Relaxed surfaces of CsTe2Rh5Al4Ir (Pmmm)

Miller indices refer to the conventional cell with roughly a = 4.2 Å, b = 4.2 Å, c = 14.2 Å. A slab's termination, or an adsorbate's site, needn't be the most stable one. Unless it was free, the lattice is the bulk crystal's, which may come from another functional.

A (001) slab (8 Al, 2 Cs, 2 Ir, 10 Rh and 4 Te atoms), relaxed in r2SCAN:
26
Lattice="5.888 0 0 0.0004 5.888 0 0 0 30.6119" pbc="T T F"
Cs 0 0 8.596
Te 2.944 0 10.631
Te 0 2.944 10.631
Rh 1.467 1.467 12.317
Rh 4.421 1.467 12.314
Rh 1.467 4.421 12.314
Rh 4.422 4.422 12.317
Al 0 0 13.744
Al 2.944 2.944 13.733
Al 2.944 0 13.807
Al 0 2.944 13.807
Ir 1.472 1.472 15.306
Rh 4.416 1.472 15.306
Rh 1.472 4.416 15.306
Ir 4.416 4.416 15.306
Al 2.944 0 16.805
Al 0 2.944 16.805
Al 0 0 16.879
Al 2.944 2.944 16.868
Rh 1.478 1.478 18.295
Rh 4.411 1.477 18.297
Rh 1.478 4.411 18.297
Rh 4.411 4.411 18.295
Te 2.944 0 19.981
Te 0 2.944 19.981
Cs 2.944 2.944 22.016

A (001) slab with Al4IrRh5Te2 beyond the crystal's formula (8 Al, 1 Cs, 2 Ir, 10 Rh and 4 Te atoms), relaxed in r2SCAN:
25
Lattice="4.1633 0 0 0 4.1636 0 0 0 39.9614" pbc="T T F"
Te 2.082 2.082 8.181
Rh 2.082 0 9.853
Rh 0 2.082 9.855
Al 0 0 11.272
Al 2.082 2.082 11.352
Rh 2.082 0 12.865
Ir 0 2.082 12.863
Al 0 0 14.429
Al 2.082 2.082 14.361
Rh 2.082 0 15.86
Rh 0 2.082 15.858
Te 2.082 2.082 17.537
Cs 0 0 19.981
Te 2.082 2.082 22.424
Rh 2.082 0 24.101
Rh 0 2.082 24.104
Al 0 0 25.533
Al 2.082 2.082 25.601
Rh 2.082 0 27.096
Ir 0 2.082 27.098
Al 2.082 2.082 28.609
Al 0 0 28.689
Rh 2.082 0 30.108
Rh 0 2.082 30.106
Te 2.082 2.082 31.78
